Relaxed surfaces of UCr2O6 (P-31m)

Miller indices refer to the conventional cell with roughly a = 5.0 Å, c = 4.6 Å. A slab's termination, or an adsorbate's site, needn't be the most stable one. Unless it was free, the lattice is the bulk crystal's, which may come from another functional.

A (10-11) slab (8 Cr, 24 O and 4 U atoms), relaxed in r2SCAN:
36
Lattice="4.9712 0 0 2.4856 6.347 0 0 0 27.39" pbc="T T F"
O 6.513 6.129 7.774
O 3.491 2.537 8.163
Cr 2.652 0.721 8.486
O 4.142 5.347 8.63
U 5.011 3.446 8.934
O 0.889 1.547 8.972
Cr 2.502 6.109 9.362
O 1.695 4.305 9.776
O 3.386 0.597 10.192
O 4.148 3.353 10.866
O 3.331 5.944 11.237
Cr 2.52 4.164 11.578
O 1.65 2.411 11.854
U 2.486 0.493 12.128
O 5.848 4.938 12.343
Cr 4.985 3.191 12.625
O 4.174 1.417 12.957
O 3.357 4.025 13.333
O 1.614 0.415 14.057
O 5.768 3.023 14.433
Cr 4.957 1.249 14.764
O 6.58 5.849 15.047
U 2.485 3.947 15.262
O 3.321 2.029 15.536
Cr 2.451 0.276 15.812
O 4.125 4.843 16.153
O 0.823 1.087 16.524
O 1.585 3.843 17.198
O 3.276 0.135 17.614
Cr 4.955 4.678 18.028
O 4.082 2.893 18.418
U 4.931 0.994 18.456
O 3.314 5.44 18.759
Cr 2.319 3.719 18.903
O 1.48 1.903 19.227
O 5.914 4.658 19.616

A (11-20) slab (10 Cr, 30 O and 5 U atoms), relaxed in r2SCAN:
45
Lattice="4.6637 0 0 0 8.6104 0 0 0 27.0604" pbc="T T F"
O 1.495 4.305 7.671
O 1.099 1.439 7.821
O 1.099 7.171 7.821
U 0.011 0 8.596
Cr 2.184 2.902 8.591
Cr 2.184 5.708 8.591
O 3.404 4.305 9.334
O 3.393 1.438 9.354
O 3.393 7.173 9.354
O 1.226 2.814 10.209
O 1.226 5.796 10.21
O 1.255 0 10.327
Cr 2.335 1.421 11.045
U 4.628 4.305 11.043
Cr 2.335 7.19 11.045
O 3.435 0 11.832
O 3.419 2.837 11.893
O 3.419 5.774 11.894
O 1.251 1.473 12.686
O 1.235 4.305 12.728
O 1.251 7.137 12.686
U 0 0 13.53
Cr 2.332 2.874 13.53
Cr 2.332 5.736 13.53
O 3.428 4.305 14.332
O 3.412 1.473 14.375
O 3.413 7.137 14.374
O 1.228 0 15.228
O 1.245 2.837 15.167
O 1.244 5.774 15.167
Cr 2.328 1.421 16.015
U 0.035 4.305 16.018
Cr 2.329 7.19 16.015
O 3.408 0 16.733
O 3.438 2.814 16.851
O 3.438 5.796 16.851
O 1.271 1.438 17.706
O 1.26 4.305 17.726
O 1.271 7.173 17.706
U 4.653 0 18.464
Cr 2.479 2.902 18.469
Cr 2.48 5.708 18.469
O 3.564 1.439 19.24
O 3.565 7.171 19.24
O 3.169 4.305 19.389

A (11-22) slab (14 Cr, 42 O and 7 U atoms), relaxed in r2SCAN:
63
Lattice="6.8164 0 0 0 8.6104 0 0 0 28.5983" pbc="T T F"
O 1.616 3.718 7.558
O 3.913 4.027 8.871
O 3.144 6.488 9
U 1.797 4.556 9.124
O 6.363 4.468 9.196
Cr 4.835 5.671 9.323
O 6.084 1.36 9.371
Cr 5.347 2.974 9.5
O 6.054 7.148 9.491
O 1.683 8.576 10.512
O 1.707 2.854 10.603
O 1.563 5.677 10.768
Cr 2.931 7.096 10.822
U 6.35 8.537 10.842
Cr 2.926 1.375 10.947
O 4.198 8.542 10.993
O 4.423 2.702 11.129
O 4.319 5.666 11.137
O 6.623 4.238 12.334
O 6.632 1.391 12.356
O 6.607 7.075 12.393
Cr 1.164 2.818 12.51
U 4.553 4.206 12.65
Cr 1.127 5.689 12.645
O 2.543 1.438 12.776
O 2.498 7.112 12.808
O 2.473 4.25 12.87
O 4.832 8.553 14.019
O 4.797 2.76 14.145
O 4.806 5.73 14.067
Cr 6.164 1.367 14.299
Cr 6.164 7.131 14.299
U 2.756 8.535 14.299
O 0.715 2.76 14.453
O 0.706 5.73 14.531
O 0.68 8.553 14.58
O 3.039 4.25 15.728
O 2.969 1.438 15.823
O 3.014 7.112 15.79
U 0.959 4.206 15.948
Cr 4.386 5.689 15.953
Cr 4.348 2.818 16.089
O 5.697 1.391 16.242
O 5.722 7.075 16.206
O 5.705 4.238 16.264
O 1.089 2.702 17.469
O 1.193 5.666 17.461
O 1.314 8.542 17.606
Cr 2.587 1.375 17.651
O 3.949 5.677 17.83
Cr 2.581 7.096 17.776
U 5.978 8.537 17.756
O 3.806 2.854 17.996
O 3.83 8.576 18.086
Cr 0.166 2.974 19.098
O 6.274 7.148 19.107
O 6.244 1.36 19.228
Cr 0.677 5.671 19.275
O 5.966 4.468 19.402
U 3.715 4.556 19.474
O 2.368 6.488 19.598
O 1.599 4.027 19.727
O 3.896 3.718 21.041

A (10-10) slab (6 Cr, 18 O and 3 U atoms), relaxed in r2SCAN:
27
Lattice="4.6637 0 0 0 4.9712 0 0 0 26.9713" pbc="T T F"
O 3.57 1.479 7.73
O 1.093 3.492 7.73
Cr 2.332 0 7.896
U 0 2.486 9.123
O 1.296 0.781 9.177
O 3.368 4.19 9.177
O 3.43 1.64 10.635
O 1.233 3.332 10.635
Cr 2.332 0 10.65
O 1.242 0.853 12.018
Cr 2.332 2.486 12.038
O 3.422 4.118 12.018
U 0 0 13.486
O 3.418 1.694 13.486
O 1.246 3.277 13.486
Cr 2.332 2.486 14.933
O 1.242 0.853 14.953
O 3.422 4.118 14.953
Cr 2.332 0 16.321
O 3.43 1.64 16.336
O 1.233 3.331 16.336
O 1.296 0.781 17.794
U 0 2.486 17.848
O 3.368 4.19 17.794
Cr 2.332 0 19.076
O 3.57 1.479 19.242
O 1.093 3.492 19.242
